Relaxed structures: P42/mnm IrO2(101) on P42/mnm MgF2(101)

1 cell of IrO2(101) on 1 of MgF2(101), with [010] along [010]; the film is strained by +2.6% and +0.4% in the plane and −1.2% along its normal. The learned potential PET-MAD placed the film on the substrate, for up to three pairs of terminations. DFT then relaxed up to 6 Å on each side of the interface, with the rest of the substrate held and the rest of the film rigid, and the same atoms of each slab alone.

The interface (32 F, 10 Ir, 16 Mg and 20 O atoms), relaxed in r2SCAN+rVV10:
78
Lattice="4.5863 0 0 0 5.495 0 0 0 46.08" pbc="T T F"
F 0.908 2.258 7.029
F 1.381 5.004 7.027
Mg 0.13 0.723 7.817
Mg 2.162 3.471 7.816
F 3.187 1.837 8.482
F 3.69 4.585 8.484
F 0.902 0.598 9.607
F 1.39 3.345 9.607
Mg 2.314 1.75 10.317
Mg 4.566 4.497 10.317
F 3.191 0.156 11.082
F 3.689 2.903 11.082
F 1.388 1.682 12.092
F 0.905 4.429 12.092
Mg 2.293 0.093 12.857
Mg 0 2.84 12.857
F 3.682 1.252 13.621
F 3.198 3.999 13.621
F 1.388 0.015 14.618
F 0.905 2.762 14.618
Mg 0 1.173 15.383
Mg 2.293 3.921 15.383
F 3.198 2.332 16.147
F 3.682 5.08 16.147
F 0.905 1.095 17.144
F 1.388 3.842 17.144
Mg 2.293 2.254 17.909
Mg 0 5.001 17.909
F 3.198 0.665 18.674
F 3.682 3.413 18.674
F 1.388 2.175 19.67
F 0.905 4.923 19.67
Mg 2.293 0.587 20.435
Mg 0 3.334 20.435
F 3.678 1.748 21.209
F 3.201 4.496 21.209
F 1.389 0.513 22.206
F 0.904 3.261 22.206
Mg 4.577 1.67 22.978
Mg 2.303 4.418 22.978
F 3.691 0.078 23.768
F 3.19 2.826 23.768
F 0.897 1.611 24.736
F 1.397 4.359 24.737
Mg 0.051 0.029 25.54
Mg 2.243 2.776 25.54
F 3.175 1.163 26.266
F 3.705 3.91 26.266
O 1.392 2.609 27.37
O 0.902 5.356 27.37
Ir 2.254 1.014 28.148
Ir 0.04 3.76 28.149
O 3.701 2.144 28.886
O 3.178 4.891 28.884
O 1.428 0.798 29.907
O 0.867 3.544 29.907
Ir 4.576 1.912 30.66
Ir 2.305 4.66 30.66
O 3.725 0.276 31.427
O 3.155 3.024 31.427
O 0.862 1.682 32.441
O 1.433 4.43 32.44
Ir 0 0.045 33.202
Ir 2.295 2.793 33.202
O 3.148 1.149 33.964
O 3.734 3.895 33.965
O 1.445 2.574 34.992
O 0.85 5.321 34.99
Ir 2.271 0.922 35.762
Ir 0.022 3.669 35.762
O 3.755 2.006 36.481
O 3.126 4.755 36.481
O 1.413 0.658 37.55
O 0.877 3.405 37.551
Ir 4.465 1.73 38.275
Ir 2.414 4.476 38.275
O 3.703 0.174 39.039
O 3.172 2.922 39.042

The slab of P42/mnm MgF2(101) alone (32 F and 16 Mg atoms), relaxed in r2SCAN+rVV10:
48
Lattice="4.5863 0 0 0 5.495 0 0 0 33.6" pbc="T T F"
F 0.908 2.258 7.184
F 1.381 5.004 7.182
Mg 0.13 0.723 7.971
Mg 2.162 3.471 7.97
F 3.187 1.837 8.637
F 3.69 4.585 8.639
F 0.902 0.598 9.761
F 1.39 3.345 9.761
Mg 2.314 1.75 10.471
Mg 4.566 4.497 10.471
F 3.191 0.156 11.236
F 3.689 2.903 11.236
F 1.388 1.682 12.246
F 0.905 4.429 12.246
Mg 2.293 0.093 13.011
Mg 0 2.84 13.011
F 3.682 1.252 13.776
F 3.198 3.999 13.776
F 1.388 0.015 14.773
F 0.905 2.762 14.773
Mg 0 1.173 15.537
Mg 2.293 3.921 15.537
F 3.198 2.332 16.302
F 3.682 5.08 16.302
F 0.905 1.095 17.299
F 1.388 3.842 17.299
Mg 2.293 2.254 18.063
Mg 0 5.001 18.063
F 3.198 0.665 18.828
F 3.682 3.413 18.828
F 1.388 2.175 19.825
F 0.905 4.923 19.825
Mg 2.293 0.587 20.59
Mg 0 3.334 20.59
F 3.7 1.733 21.356
F 3.181 4.481 21.356
F 1.401 0.526 22.37
F 0.892 3.275 22.371
Mg 0.022 1.676 23.138
Mg 2.272 4.423 23.138
F 3.693 0.073 23.845
F 3.189 2.822 23.846
F 0.893 1.589 24.969
F 1.399 4.334 24.968
Mg 2.424 2.696 25.639
Mg 4.457 5.444 25.639
F 3.2 1.157 26.413
F 3.684 3.903 26.412

The strained slab of P42/mnm IrO2(101) alone (10 Ir and 20 O atoms), relaxed in r2SCAN+rVV10:
30
Lattice="4.5863 0 0 0 5.495 0 0 0 25.6" pbc="T T F"
O 1.395 2.656 7.018
O 0.901 5.404 7.018
Ir 2.185 1.119 7.75
Ir 0.11 3.866 7.751
O 3.698 2.204 8.463
O 3.184 4.952 8.462
O 1.446 0.814 9.539
O 0.85 3.561 9.539
Ir 4.565 1.925 10.251
Ir 2.318 4.673 10.25
O 3.731 0.285 11.025
O 3.152 3.033 11.025
O 0.857 1.7 12.042
O 1.441 4.447 12.042
Ir 0.001 0.058 12.8
Ir 2.296 2.806 12.8
O 3.149 1.162 13.562
O 3.735 3.908 13.563
O 1.446 2.587 14.59
O 0.851 5.334 14.588
Ir 2.272 0.935 15.36
Ir 0.024 3.682 15.36
O 3.757 2.019 16.079
O 3.127 4.768 16.079
O 1.414 0.671 17.148
O 0.878 3.418 17.149
Ir 4.466 1.743 17.873
Ir 2.415 4.489 17.874
O 3.704 0.187 18.637
O 3.174 2.935 18.64
